Relaxed surfaces of CsTb7Cu12Ni4Sb2Si14 (P4/mmm)

Miller indices refer to the conventional cell with roughly a = 4.0 Å, c = 42.5 Å. A slab's termination, or an adsorbate's site, needn't be the most stable one. Unless it was free, the lattice is the bulk crystal's, which may come from another functional.

A (001) slab (2 Cs, 24 Cu, 8 Ni, 4 Sb, 28 Si and 14 Tb atoms), relaxed in r2SCAN:
80
Lattice="5.6032 0 0 0 5.6032 0 0 0 59.4064" pbc="T T F"
Cs 0 0 8.552
Sb 2.802 0 10.901
Sb 0 2.802 10.901
Cu 1.396 1.396 12.609
Cu 4.207 1.396 12.609
Cu 1.396 4.207 12.609
Cu 4.207 4.207 12.609
Si 0 0 13.896
Si 2.802 2.802 13.877
Tb 2.802 0 15.014
Tb 0 2.802 15.014
Si 0 0 16.236
Si 2.802 2.802 16.227
Cu 1.402 1.402 17.538
Cu 4.201 1.402 17.538
Cu 1.402 4.201 17.538
Cu 4.201 4.201 17.538
Si 2.802 0 18.846
Si 0 2.802 18.846
Tb 0 0 20.011
Tb 2.802 2.802 20.012
Si 2.802 0 21.196
Si 0 2.802 21.196
Cu 1.4 1.4 22.489
Cu 4.203 1.4 22.489
Cu 1.4 4.203 22.489
Cu 4.203 4.203 22.489
Si 0 0 23.799
Si 2.802 2.802 23.798
Tb 2.802 0 24.949
Tb 0 2.802 24.949
Si 0 0 26.188
Si 2.802 2.802 26.187
Ni 1.401 1.401 27.33
Ni 4.202 1.401 27.33
Ni 1.401 4.202 27.33
Ni 4.202 4.202 27.33
Si 2.802 0 28.488
Si 0 2.802 28.488
Tb 0 0 29.703
Tb 2.802 2.802 29.704
Si 2.802 0 30.918
Si 0 2.802 30.918
Ni 1.401 1.401 32.076
Ni 4.202 1.401 32.076
Ni 1.401 4.202 32.076
Ni 4.202 4.202 32.076
Si 0 0 33.219
Si 2.802 2.802 33.219
Tb 2.802 0 34.458
Tb 0 2.802 34.458
Si 0 0 35.609
Si 2.802 2.802 35.608
Cu 1.401 1.401 36.917
Cu 4.202 1.401 36.917
Cu 1.401 4.202 36.917
Cu 4.202 4.202 36.917
Si 2.802 0 38.21
Si 0 2.802 38.21
Tb 0 0 39.394
Tb 2.802 2.802 39.395
Si 2.802 0 40.561
Si 0 2.802 40.561
Cu 1.399 1.399 41.869
Cu 4.204 1.399 41.869
Cu 1.399 4.204 41.869
Cu 4.204 4.204 41.869
Si 0 0 43.18
Si 2.802 2.802 43.171
Tb 2.802 0 44.392
Tb 0 2.802 44.392
Si 0 0 45.53
Si 2.802 2.802 45.51
Cu 1.406 1.406 46.797
Cu 4.197 1.406 46.797
Cu 1.406 4.197 46.797
Cu 4.197 4.197 46.797
Sb 2.802 0 48.505
Sb 0 2.802 48.505
Cs 2.802 2.802 50.854

A (101) slab (3 Cs, 36 Cu, 12 Ni, 6 Sb, 42 Si and 21 Tb atoms), relaxed in r2SCAN with the first 50 atoms held:
120
Lattice="3.962 0 0 0 43.2085 0 0 0 29.5364" pbc="T T F"
Si 0 26.939 12.429
Tb 1.981 6.246 12.513
Cu 1.981 28.242 12.549
Cu 0 8.762 12.745
Tb 0 30.709 12.776
Si 1.981 10.067 12.865
Cu 1.981 33.174 13.003
Si 1.981 12.407 13.08
Si 0 34.479 13.123
Cu 0 13.695 13.199
Si 0 36.812 13.338
Tb 1.981 16.144 13.424
Cu 1.981 38.088 13.456
Ni 0 18.515 13.643
Si 1.981 19.667 13.749
Cs 0 42.482 13.86
Si 1.981 22.088 13.972
Ni 0 23.24 14.078
Cu 1.981 3.668 14.265
Tb 1.981 25.612 14.296
Si 0 4.943 14.382
Cu 0 28.06 14.522
Si 0 7.277 14.597
Si 1.981 29.348 14.64
Cu 1.981 8.581 14.717
Tb 0 11.046 14.944
Si 1.981 31.688 14.856
Cu 0 32.993 14.976
Cu 1.981 13.514 15.172
Tb 1.981 35.509 15.208
Si 0 14.816 15.292
Cu 0 37.906 15.428
Si 0 17.196 15.511
Ni 1.981 18.333 15.615
Sb 1.981 39.61 15.585
Tb 0 20.696 15.833
Sb 1.981 1.781 16.081
Ni 1.981 23.059 16.051
Cu 0 3.486 16.238
Si 0 24.196 16.155
Si 0 26.576 16.374
Tb 1.981 5.883 16.458
Cu 1.981 27.878 16.494
Cu 0 8.399 16.69
Tb 0 30.346 16.722
Si 1.981 9.704 16.81
Cu 1.981 32.811 16.949
Si 1.981 12.044 17.026
Cu 0 13.332 17.144
Si 0 34.115 17.069
Sb 1.981 3.795 7.163
Cu 0 4.453 8.472
Tb 1.981 6.755 8.632
Si 1.981 10.453 8.77
Cu 0 9.263 8.924
Cs 0 0.814 9.012
Si 1.981 12.808 8.984
Cu 0 13.948 9.353
Tb 1.981 16.619 9.578
Si 1.981 19.963 9.667
Ni 0 18.94 9.911
Si 1.981 22.548 9.907
Cu 1.981 4.131 10.136
Ni 0 23.51 10.335
Tb 1.981 25.863 10.447
Si 0 5.409 10.498
Si 0 7.722 10.632
Si 1.981 29.711 10.572
Cu 0 28.513 10.731
Cu 1.981 9.02 10.767
Si 1.981 32.077 10.792
Tb 0 11.421 11.004
Sb 1.981 39.6 11.132
Cu 1.981 13.862 11.2
Cu 0 33.238 11.17
Si 0 15.182 11.299
Tb 1.981 35.845 11.372
Cu 0 38.164 11.546
Si 0 17.539 11.619
Ni 1.981 18.724 11.655
Tb 0 21.065 11.832
Sb 1.981 2.229 11.992
Ni 1.981 23.399 12.087
Cu 0 3.889 12.266
Si 0 24.57 12.271
Si 0 36.448 17.32
Tb 1.981 15.789 17.396
Cu 1.981 37.708 17.398
Ni 0 18.141 17.604
Si 1.981 19.317 17.662
Si 1.981 21.712 17.878
Cu 1.981 3.516 17.976
Ni 0 22.879 18.038
Cs 0 42.114 18.136
Tb 1.981 25.219 18.266
Si 0 4.672 18.404
Cu 1.981 8.164 18.514
Cu 0 27.637 18.492
Si 1.981 28.945 18.61
Si 0 6.996 18.682
Tb 0 10.684 18.77
Si 1.981 31.287 18.792
Cu 0 32.595 18.881
Cu 1.981 13.231 18.999
Tb 1.981 35.014 19.145
Ni 1.981 17.882 19.334
Si 0 14.375 19.374
Cu 0 37.4 19.521
Si 0 16.823 19.56
Sb 1.981 39.132 19.564
Tb 0 20.345 19.69
Ni 1.981 22.799 19.792
Si 0 23.793 20.213
Cu 1.981 27.417 20.329
Si 0 26.223 20.493
Tb 0 29.997 20.566
Cu 1.981 32.409 20.783
Cu 1.981 37.031 21.115
Si 0 33.5 21.16
Si 0 35.818 21.34

A (115) slab (4 Cs, 48 Cu, 16 Ni, 8 Sb, 56 Si and 28 Tb atoms), relaxed in r2SCAN with the first 64 atoms held:
160
Lattice="5.6032 0 0 2.8016 45.2493 0 0 0 28.368" pbc="T T F"
Cu 1.401 8.828 12.121
Cu 4.202 8.828 12.121
Si 5.603 22.602 12.186
Tb 5.603 31.826 12.243
Si 2.802 4.93 12.325
Ni 1.401 18.81 12.425
Ni 4.202 18.81 12.425
Sb 2.802 41.747 12.526
Si 5.603 14.964 12.646
Si 2.802 32.897 12.591
Tb 5.603 6.038 12.686
Cu 4.202 28.99 12.793
Cu 7.004 28.99 12.793
Tb 2.802 16.12 13.022
Si 2.802 25.076 12.992
Si 2.802 7.164 13.053
Cu 1.401 3.25 13.252
Cu 4.202 3.25 13.252
Si 5.603 17.276 13.398
Tb 5.603 26.202 13.358
Sb 5.603 35.742 13.518
Si 5.603 44.592 13.453
Ni 1.401 13.43 13.62
Ni 4.202 13.43 13.62
Si 2.802 27.31 13.719
Tb 5.603 0.414 13.801
Si 5.603 9.638 13.858
Cu 4.202 23.412 13.923
Cu 7.004 23.412 13.923
Si 2.802 19.462 14.11
Si 2.802 1.571 14.178
Tb 2.802 10.732 14.214
Cu 4.202 33.681 14.32
Cu 7.004 33.681 14.32
Cs 2.802 38.311 14.354
Cu 4.202 42.941 14.388
Cu 7.004 42.941 14.388
Tb 5.603 20.641 14.494
Si 5.603 29.801 14.53
Si 5.603 11.91 14.598
Cu 1.401 7.961 14.785
Cu 4.202 7.961 14.785
Si 2.802 21.735 14.85
Tb 2.802 30.959 14.907
Si 5.603 4.062 14.989
Ni 1.401 17.943 15.089
Ni 4.202 17.943 15.089
Sb 5.603 40.879 15.19
Si 2.802 14.097 15.31
Si 5.603 32.029 15.255
Tb 2.802 5.171 15.35
Cu 4.202 28.122 15.457
Cu 7.004 28.122 15.457
Si 5.603 6.297 15.717
Tb 5.603 15.253 15.686
Si 5.603 24.209 15.656
Cu 1.401 2.383 15.916
Cu 4.202 2.383 15.916
Tb 2.802 25.335 16.022
Si 2.802 16.409 16.062
Si 2.802 43.725 16.117
Sb 2.802 34.875 16.182
Ni 1.401 12.563 16.284
Ni 4.202 12.563 16.284
Sb 5.603 37.126 7.951
Si 5.603 11.429 8.394
Cs 2.802 41.713 8.457
Tb 2.802 12.496 8.965
Si 5.603 31.601 9.114
Sb 2.802 37.766 9.243
Si 5.603 13.512 9.388
Si 5.603 5.81 9.531
Cu 1.303 9.832 9.534
Cu 4.301 9.832 9.534
Cu 4.096 35.563 9.475
Cu 7.11 35.563 9.475
Sb 5.603 44.202 9.456
Tb 2.802 32.665 9.655
Si 5.603 33.829 9.811
Ni 1.422 19.631 9.92
Ni 4.181 19.631 9.92
Si 2.802 15.849 10.03
Tb 2.802 6.919 10.094
Si 5.603 25.957 10.214
Cu 4.304 29.994 10.222
Cu 6.903 29.994 10.222
Si 5.603 8.018 10.279
Tb 5.603 17 10.365
Cu 1.308 4.243 10.685
Cu 4.295 4.243 10.685
Si 2.802 18.103 10.714
Si 5.603 0.142 10.755
Tb 2.802 27.09 10.757
Ni 1.395 14.334 10.909
Ni 4.209 14.334 10.909
Si 5.603 28.167 10.957
Tb 2.802 1.395 11.208
Si 2.802 10.508 11.163
Si 5.603 2.411 11.376
Cu 4.301 24.386 11.361
Cu 6.906 24.386 11.361
Cs 5.603 39.311 11.397
Si 5.603 20.342 11.456
Tb 5.603 11.645 11.64
Cu 4.251 34.485 11.701
Cu 6.956 34.485 11.701
Cu 4.231 43.826 11.71
Cu 6.975 43.826 11.71
Tb 2.802 21.473 11.804
Si 2.802 12.817 11.927
Si 2.802 30.654 11.857
Si 5.603 26.449 16.403
Tb 5.603 44.7 16.416
Si 2.802 8.75 16.618
Cu 1.429 22.557 16.618
Cu 4.174 22.557 16.618
Si 5.603 0.713 16.83
Si 5.603 18.56 16.782
Tb 5.603 9.894 16.909
Cu 4.073 32.703 16.877
Cu 7.134 32.703 16.877
Cu 4.213 42.075 17.045
Cu 6.994 42.075 17.045
Tb 2.802 19.729 17.067
Si 2.802 11.036 17.261
Si 2.802 28.957 17.277
Cu 1.466 6.986 17.38
Cu 4.137 6.986 17.38
Si 5.603 20.874 17.545
Tb 5.603 30.046 17.499
Si 2.802 3.248 17.731
Ni 1.407 17.041 17.798
Ni 4.197 17.041 17.798
Sb 2.802 39.862 17.833
Tb 5.603 4.296 17.945
Cs 5.603 37.047 17.898
Si 5.603 13.274 17.99
Cu 4.109 27.15 18.02
Cu 7.097 27.15 18.02
Si 2.802 31.148 18.097
Tb 2.802 14.372 18.343
Cu 1.51 1.411 18.424
Cu 4.093 1.411 18.424
Si 2.802 5.43 18.506
Si 2.802 23.374 18.461
Tb 5.603 24.466 18.623
Si 5.603 15.526 18.678
Ni 1.374 11.748 18.793
Ni 4.229 11.748 18.793
Si 5.603 42.94 18.921
Tb 2.802 44.044 19.081
Cu 1.499 21.548 19.178
Cu 4.104 21.548 19.178
Si 2.802 25.589 19.178
Si 2.802 17.863 19.319
Cu 4.136 41.263 19.411
Cu 7.07 41.263 19.411
Si 5.603 45.157 19.625
Tb 5.603 18.884 19.744
Si 2.802 19.947 20.313

A (101) slab (3 Cs, 36 Cu, 12 Ni, 6 Sb, 42 Si and 21 Tb atoms), relaxed in r2SCAN with the first 43 atoms held:
120
Lattice="3.962 0 0 0 43.2085 0 0 0 27.9985" pbc="T T F"
Tb 0 21.059 11.918
Ni 1.981 23.422 12.135
Sb 1.981 2.145 12.165
Si 0 24.559 12.24
Cu 0 3.849 12.322
Tb 1.981 6.246 12.543
Si 0 26.939 12.459
Cu 1.981 28.242 12.579
Cu 0 8.762 12.775
Tb 0 30.709 12.806
Si 1.981 10.067 12.895
Cu 1.981 33.174 13.033
Si 1.981 12.407 13.11
Cu 0 13.695 13.229
Si 0 34.479 13.153
Si 0 36.812 13.368
Tb 1.981 16.144 13.455
Cu 1.981 38.088 13.486
Ni 0 18.515 13.673
Si 1.981 19.667 13.779
Cs 0 42.482 13.89
Si 1.981 22.088 14.002
Ni 0 23.24 14.108
Cu 1.981 3.668 14.295
Tb 1.981 25.612 14.326
Si 0 4.943 14.413
Si 0 7.277 14.627
Cu 0 28.06 14.552
Cu 1.981 8.581 14.748
Si 1.981 29.348 14.67
Si 1.981 31.688 14.886
Tb 0 11.046 14.975
Cu 0 32.993 15.006
Cu 1.981 13.514 15.202
Tb 1.981 35.509 15.238
Si 0 14.816 15.322
Si 0 17.196 15.541
Cu 0 37.906 15.458
Ni 1.981 18.333 15.646
Sb 1.981 39.61 15.615
Tb 0 20.696 15.863
Sb 1.981 1.781 16.111
Ni 1.981 23.059 16.081
Sb 1.981 3.516 7.39
Si 0 25.058 8.308
Si 0 27.461 8.39
Ni 1.981 24.037 8.546
Cu 0 4.367 8.565
Tb 1.981 6.653 8.703
Cu 1.981 28.587 8.735
Si 1.981 10.433 8.806
Cu 0 9.235 8.964
Si 1.981 12.788 9.016
Tb 0 31.09 8.964
Si 0 34.651 9.029
Cs 0 0.563 9.243
Cu 1.981 33.513 9.199
Si 0 36.966 9.281
Cu 0 13.935 9.383
Tb 1.981 16.608 9.611
Si 1.981 19.934 9.719
Cu 1.981 38.112 9.72
Ni 0 18.918 9.962
Si 1.981 22.39 10.053
Ni 0 23.591 10.159
Cu 1.981 4.043 10.273
Tb 1.981 26.029 10.369
Si 0 5.369 10.56
Cu 0 28.433 10.627
Si 0 7.688 10.666
Si 1.981 29.714 10.719
Cu 1.981 8.994 10.797
Si 1.981 32.039 10.949
Tb 0 11.413 11.035
Cu 0 33.338 11.089
Cu 1.981 13.853 11.227
Si 0 15.171 11.328
Tb 1.981 35.76 11.288
Cu 0 38.175 11.379
Sb 1.981 39.913 11.58
Si 0 17.521 11.66
Ni 1.981 18.697 11.7
Si 0 24.211 16.149
Cu 0 3.531 16.36
Si 0 26.574 16.45
Tb 1.981 5.991 16.485
Cu 1.981 27.9 16.555
Cu 0 8.425 16.692
Tb 0 30.344 16.75
Si 1.981 9.732 16.842
Cu 1.981 32.762 16.983
Si 1.981 12.069 17.082
Si 0 34.066 17.115
Cu 0 13.378 17.208
Si 0 36.385 17.219
Tb 1.981 15.797 17.411
Cu 1.981 37.707 17.506
Ni 0 18.148 17.618
Si 1.981 19.352 17.662
Ni 0 22.803 17.867
Cu 1.981 3.601 17.988
Si 1.981 21.818 18.189
Tb 1.981 25.147 18.152
Cu 0 27.822 18.392
Si 0 4.752 18.452
Cu 1.981 8.231 18.573
Cs 0 41.136 18.557
Si 0 7.069 18.728
Tb 0 10.683 18.81
Si 1.981 28.967 18.767
Cu 0 32.52 18.819
Si 1.981 31.324 18.975
Cu 1.981 13.257 19.052
Tb 1.981 35.099 19.08
Cu 0 37.392 19.211
Ni 1.981 17.886 19.333
Si 0 14.396 19.436
Si 0 16.825 19.59
Tb 0 20.084 19.643
Sb 1.981 38.184 20.428

A (102) slab (3 Cs, 36 Cu, 12 Ni, 6 Sb, 42 Si and 21 Tb atoms), relaxed in r2SCAN with the first 40 atoms held:
120
Lattice="3.962 0 0 0 43.75 0 0 0 27.6834" pbc="T T F"
Tb 0 10.909 12.087
Si 1.981 21.994 12.114
Cu 1.981 33.123 12.149
Ni 0 23.132 12.323
Sb 1.981 1.58 12.383
Si 0 34.411 12.386
Cu 1.981 13.346 12.535
Cu 0 3.264 12.693
Si 0 14.633 12.772
Tb 1.981 25.474 12.755
Si 0 36.715 12.81
Cu 1.981 37.975 13.042
Tb 1.981 5.63 13.129
Si 0 16.983 13.205
Cu 0 27.892 13.2
Ni 1.981 18.106 13.412
Si 1.981 29.165 13.434
Cu 0 8.116 13.586
Si 1.981 9.404 13.824
Tb 0 20.44 13.842
Cs 0 42.315 13.842
Si 1.981 31.475 13.86
Cu 0 32.764 14.097
Si 1.981 11.715 14.249
Ni 1.981 22.773 14.271
Cu 0 12.988 14.484
Si 0 23.897 14.478
Cu 1.981 2.905 14.641
Tb 1.981 35.249 14.555
Si 0 4.165 14.873
Tb 1.981 15.405 14.929
Si 0 26.247 14.911
Cu 0 37.616 14.991
Cu 1.981 27.533 15.148
Si 0 6.469 15.297
Sb 1.981 39.3 15.301
Ni 0 17.747 15.36
Cu 1.981 7.757 15.535
Si 1.981 18.885 15.57
Tb 0 29.97 15.597
Sb 1.981 3.495 7.665
Si 1.981 22.968 8.164
Tb 0 11.873 8.362
Si 0 35.111 8.382
Cu 1.981 33.952 8.54
Ni 0 23.774 8.637
Si 0 15.292 8.735
Cu 1.981 14.112 8.769
Tb 1.981 26.101 8.928
Si 0 37.353 8.878
Cu 0 4.044 9.025
Si 0 17.698 9.202
Cs 0 0.335 9.296
Tb 1.981 6.345 9.334
Cu 0 28.651 9.436
Si 1.981 29.817 9.389
Cu 1.981 38.437 9.401
Si 1.981 10.096 9.678
Ni 1.981 18.642 9.712
Cu 0 8.92 9.792
Tb 0 21.133 9.852
Si 1.981 32.098 9.934
Cu 0 33.408 10.153
Si 1.981 12.421 10.355
Ni 1.981 23.484 10.4
Cu 0 13.729 10.625
Cu 1.981 3.645 10.685
Si 0 24.626 10.66
Tb 1.981 35.915 10.693
Tb 1.981 16.126 11.011
Si 0 26.964 10.984
Si 0 4.939 11.075
Cu 0 38.348 11.066
Cu 1.981 28.255 11.258
Si 0 7.238 11.38
Ni 0 18.464 11.435
Sb 1.981 40.053 11.401
Cu 1.981 8.533 11.613
Si 1.981 19.62 11.696
Tb 0 30.679 11.71
Tb 0 10.2 15.974
Si 1.981 21.26 15.988
Cu 1.981 32.347 16.07
Ni 0 22.416 16.248
Sb 1.981 0.827 16.283
Si 0 33.641 16.304
Cu 1.981 12.624 16.426
Cu 0 2.531 16.618
Si 0 35.94 16.609
Si 0 13.915 16.7
Tb 1.981 24.753 16.672
Tb 1.981 4.965 16.99
Si 0 16.253 17.023
Cu 1.981 37.235 16.998
Cu 0 27.151 17.058
Ni 1.981 17.396 17.283
Si 1.981 28.459 17.329
Cu 0 7.471 17.531
Si 1.981 8.782 17.75
Tb 0 19.746 17.832
Cu 0 31.959 17.891
Ni 1.981 22.238 17.971
Si 1.981 30.784 18.005
Cu 0 12.229 18.248
Cu 1.981 2.443 18.283
Si 1.981 11.062 18.294
Tb 1.981 34.534 18.349
Cs 0 40.545 18.387
Si 0 23.182 18.481
Cu 0 36.835 18.658
Si 0 3.527 18.806
Tb 1.981 14.779 18.755
Si 0 25.587 18.948
Cu 1.981 26.768 18.914
Ni 0 17.105 19.046
Cu 1.981 6.928 19.143
Si 0 5.768 19.301
Tb 0 29.007 19.322
Si 1.981 17.912 19.52
Sb 1.981 37.384 20.019

A (100) slab (3 Cs, 36 Cu, 12 Ni, 6 Sb, 42 Si and 21 Tb atoms), relaxed in r2SCAN with the first 40 atoms held:
120
Lattice="3.962 0 0 0 43.0264 0 0 0 26.2851" pbc="T T F"
Cs 0 0 12.152
Cu 1.981 4.413 12.152
Si 0 5.694 12.152
Si 0 8.037 12.152
Cu 1.981 9.347 12.152
Tb 0 11.823 12.152
Cu 1.981 14.301 12.152
Si 0 15.609 12.152
Si 0 17.998 12.152
Ni 1.981 19.14 12.152
Tb 0 21.513 12.152
Ni 1.981 23.886 12.152
Si 0 25.028 12.152
Si 0 27.418 12.152
Cu 1.981 28.726 12.152
Tb 0 31.204 12.152
Cu 1.981 33.68 12.152
Si 0 34.989 12.152
Si 0 37.333 12.152
Cu 1.981 38.614 12.152
Sb 1.981 2.701 14.133
Cu 0 4.413 14.133
Tb 1.981 6.82 14.133
Cu 0 9.347 14.133
Si 1.981 10.657 14.133
Si 1.981 13.007 14.133
Cu 0 14.301 14.133
Tb 1.981 16.759 14.133
Ni 0 19.14 14.133
Si 1.981 20.298 14.133
Si 1.981 22.729 14.133
Ni 0 23.886 14.133
Tb 1.981 26.267 14.133
Cu 0 28.726 14.133
Si 1.981 30.02 14.133
Si 1.981 32.37 14.133
Cu 0 33.68 14.133
Tb 1.981 36.207 14.133
Cu 0 38.614 14.133
Sb 1.981 40.325 14.133
Si 0 8.243 8.029
Si 0 15.576 8.021
Si 0 27.45 8.021
Si 0 34.784 8.029
Cs 0 0 8.116
Si 0 5.913 8.062
Si 0 18.023 8.077
Si 0 25.003 8.077
Si 0 37.113 8.062
Cu 1.981 9.371 8.304
Tb 0 11.814 8.297
Cu 1.981 14.402 8.291
Tb 0 21.513 8.278
Cu 1.981 28.625 8.291
Tb 0 31.212 8.297
Cu 1.981 33.655 8.304
Cu 1.981 4.729 8.402
Ni 1.981 19.051 8.403
Ni 1.981 23.975 8.403
Cu 1.981 38.297 8.402
Cu 0 4.518 10.038
Cu 0 38.509 10.038
Sb 1.981 2.761 10.102
Si 1.981 13.04 10.144
Cu 0 14.352 10.144
Tb 1.981 16.784 10.143
Tb 1.981 26.242 10.143
Cu 0 28.674 10.144
Si 1.981 29.986 10.144
Sb 1.981 40.266 10.102
Tb 1.981 6.943 10.176
Cu 0 9.375 10.202
Si 1.981 10.69 10.174
Ni 0 19.135 10.156
Si 1.981 20.312 10.208
Si 1.981 22.715 10.208
Ni 0 23.891 10.156
Si 1.981 32.336 10.174
Cu 0 33.652 10.202
Tb 1.981 36.084 10.176
Si 0 5.75 16.04
Si 0 37.276 16.04
Cu 1.981 4.399 16.138
Si 0 8.078 16.132
Cu 1.981 9.394 16.129
Tb 0 11.824 16.111
Cu 1.981 14.279 16.141
Si 0 17.981 16.058
Ni 1.981 19.165 16.131
Ni 1.981 23.862 16.131
Si 0 25.045 16.058
Cu 1.981 28.747 16.141
Tb 0 31.202 16.111
Cu 1.981 33.632 16.129
Si 0 34.948 16.132
Cu 1.981 38.627 16.138
Si 0 15.605 16.164
Tb 0 21.513 16.169
Si 0 27.421 16.164
Cs 0 0 16.991
Cu 0 4.561 17.946
Ni 0 19.22 17.886
Ni 0 23.806 17.886
Cu 0 38.466 17.946
Tb 1.981 6.844 17.969
Cu 0 9.466 17.971
Cu 0 14.186 17.981
Tb 1.981 16.879 18.005
Tb 1.981 26.147 18.005
Cu 0 28.841 17.981
Cu 0 33.561 17.971
Tb 1.981 36.183 17.969
Si 1.981 10.647 18.24
Si 1.981 13.013 18.245
Si 1.981 20.216 18.224
Si 1.981 22.81 18.224
Si 1.981 30.014 18.245
Si 1.981 32.379 18.24
Sb 1.981 3.279 18.661
Sb 1.981 39.747 18.661

A (102) slab (3 Cs, 36 Cu, 12 Ni, 6 Sb, 42 Si and 21 Tb atoms), relaxed in r2SCAN with the first 56 atoms held:
120
Lattice="3.962 0 0 0 43.75 0 0 0 30.3675" pbc="T T F"
Cu 0 38.334 12.436
Cu 1.981 28.251 12.594
Si 0 7.187 12.743
Sb 1.981 40.017 12.746
Ni 0 18.465 12.806
Cu 1.981 8.475 12.98
Si 1.981 19.603 13.015
Tb 0 30.688 13.042
Tb 0 10.909 13.429
Si 1.981 21.994 13.456
Cu 1.981 33.123 13.491
Sb 1.981 1.58 13.725
Ni 0 23.132 13.665
Si 0 34.411 13.728
Cu 1.981 13.346 13.877
Cu 0 3.264 14.035
Si 0 14.633 14.114
Tb 1.981 25.474 14.097
Si 0 36.715 14.152
Cu 1.981 37.975 14.384
Tb 1.981 5.63 14.471
Si 0 16.983 14.547
Cu 0 27.892 14.542
Ni 1.981 18.106 14.754
Si 1.981 29.165 14.776
Cu 0 8.116 14.928
Si 1.981 9.404 15.166
Tb 0 20.44 15.184
Si 1.981 31.475 15.202
Cs 0 42.315 15.184
Cu 0 32.764 15.439
Si 1.981 11.715 15.591
Ni 1.981 22.773 15.614
Cu 0 12.988 15.826
Si 0 23.897 15.82
Tb 1.981 35.249 15.897
Cu 1.981 2.905 15.983
Si 0 4.165 16.215
Tb 1.981 15.405 16.271
Si 0 26.247 16.253
Cu 0 37.616 16.333
Cu 1.981 27.533 16.49
Si 0 6.469 16.639
Sb 1.981 39.3 16.643
Ni 0 17.747 16.702
Cu 1.981 7.757 16.877
Si 1.981 18.885 16.912
Tb 0 29.97 16.939
Tb 0 10.192 17.325
Si 1.981 21.277 17.352
Cu 1.981 32.405 17.387
Sb 1.981 0.862 17.621
Ni 0 22.415 17.562
Si 0 33.693 17.625
Cu 1.981 12.629 17.774
Cu 0 2.546 17.931
Si 0 5.877 8.321
Cu 1.981 4.652 8.439
Si 0 8.164 8.723
Cu 1.981 9.217 9.199
Si 1.981 22.968 9.506
Tb 0 11.593 9.629
Sb 1.981 2.424 9.798
Cu 0 4.148 9.997
Ni 0 23.767 9.982
Cu 1.981 14.131 10.102
Si 0 15.332 10.06
Tb 1.981 26.11 10.273
Si 0 17.712 10.545
Tb 1.981 6.476 10.592
Cu 0 28.702 10.785
Si 1.981 29.903 10.752
Ni 1.981 18.651 11.038
Cs 0 43.138 11.019
Cu 0 8.858 11.073
Tb 0 21.127 11.183
Si 1.981 32.241 11.185
Si 1.981 10.152 11.284
Si 1.981 12.463 11.677
Ni 1.981 23.489 11.745
Cu 0 33.355 11.666
Cu 0 13.749 11.919
Si 0 24.633 11.998
Cu 1.981 3.638 12.086
Tb 1.981 35.884 12.112
Si 0 4.885 12.283
Si 0 26.977 12.312
Tb 1.981 16.13 12.356
Tb 1.981 24.749 18.011
Si 0 13.903 18.055
Si 0 35.994 18.085
Tb 1.981 4.996 18.255
Cu 1.981 37.242 18.282
Si 0 16.246 18.37
Cu 0 27.131 18.449
Ni 1.981 17.391 18.622
Cu 0 7.524 18.702
Si 1.981 28.417 18.69
Si 1.981 30.727 19.084
Si 1.981 8.639 19.182
Tb 0 19.753 19.185
Ni 1.981 22.228 19.329
Cu 0 32.021 19.295
Cs 0 41.492 19.348
Si 1.981 10.977 19.616
Cu 0 12.178 19.583
Si 0 23.167 19.823
Tb 1.981 34.404 19.775
Tb 1.981 14.77 20.095
Si 0 25.548 20.308
Cu 1.981 26.749 20.266
Ni 0 17.113 20.385
Cu 0 36.732 20.37
Sb 1.981 38.456 20.569
Tb 0 29.287 20.738
Si 1.981 17.911 20.862
Cu 1.981 31.663 21.169
Si 0 32.716 21.644
Cu 1.981 36.228 21.929
Si 0 35.002 22.047
